Relaxed structures: MoSi2N4 on SnSe2

In the stack, the two sheets are strained by up to about 3% to share a cell.

The stack (Mo7N28Se8Si14Sn4), relaxed in r2SCAN+rVV10:
61
Lattice="7.6442 0 0 -3.8221 6.62 0 0 0 27.5421" pbc="T T F"
Se 0 2.207 7.001
Se 3.822 2.207 7
Se -1.911 5.516 7.001
Se 1.911 5.517 7.001
Sn 0 0 8.579
Sn 3.822 0 8.579
Sn -1.911 3.31 8.579
Sn 1.912 3.31 8.579
Se 1.912 1.102 10.158
Se 5.732 1.105 10.159
Se 0 4.414 10.159
Se 3.821 4.413 10.159
N 6.317 0.484 13.587
N 1.401 1.432 13.589
N 4.132 2.377 13.584
N -0.783 3.321 13.585
N 1.948 4.268 13.584
N -2.965 5.215 13.586
N -0.236 6.16 13.584
Si 4.678 0.8 14.08
Si -0.236 1.746 14.081
Si 2.494 2.692 14.08
Si 5.224 3.638 14.08
Si 0.31 4.583 14.079
Si 3.04 5.529 14.08
Si -1.874 6.475 14.08
N 4.678 0.8 15.815
N -0.236 1.746 15.815
N 2.494 2.692 15.815
N 5.224 3.638 15.815
N 0.31 4.583 15.815
N 3.04 5.529 15.815
N -1.874 6.475 15.815
Mo 0.31 0.17 17.063
Mo 3.04 1.116 17.063
Mo 5.77 2.061 17.063
Mo 0.856 3.007 17.063
Mo 3.586 3.953 17.063
Mo -1.328 4.899 17.063
Mo 1.402 5.844 17.063
N 4.678 0.8 18.311
N -0.236 1.746 18.311
N 2.494 2.692 18.311
N 5.224 3.638 18.311
N 0.31 4.583 18.311
N 3.04 5.529 18.311
N -1.874 6.475 18.311
Si 4.678 0.8 20.046
Si -0.236 1.746 20.046
Si 2.494 2.692 20.046
Si 5.224 3.638 20.046
Si 0.31 4.584 20.046
Si 3.04 5.529 20.046
Si -1.874 6.475 20.046
N 6.316 0.485 20.542
N 1.402 1.431 20.542
N 4.132 2.377 20.542
N -0.782 3.323 20.542
N 1.948 4.268 20.542
N -2.966 5.214 20.542
N -0.236 6.16 20.542
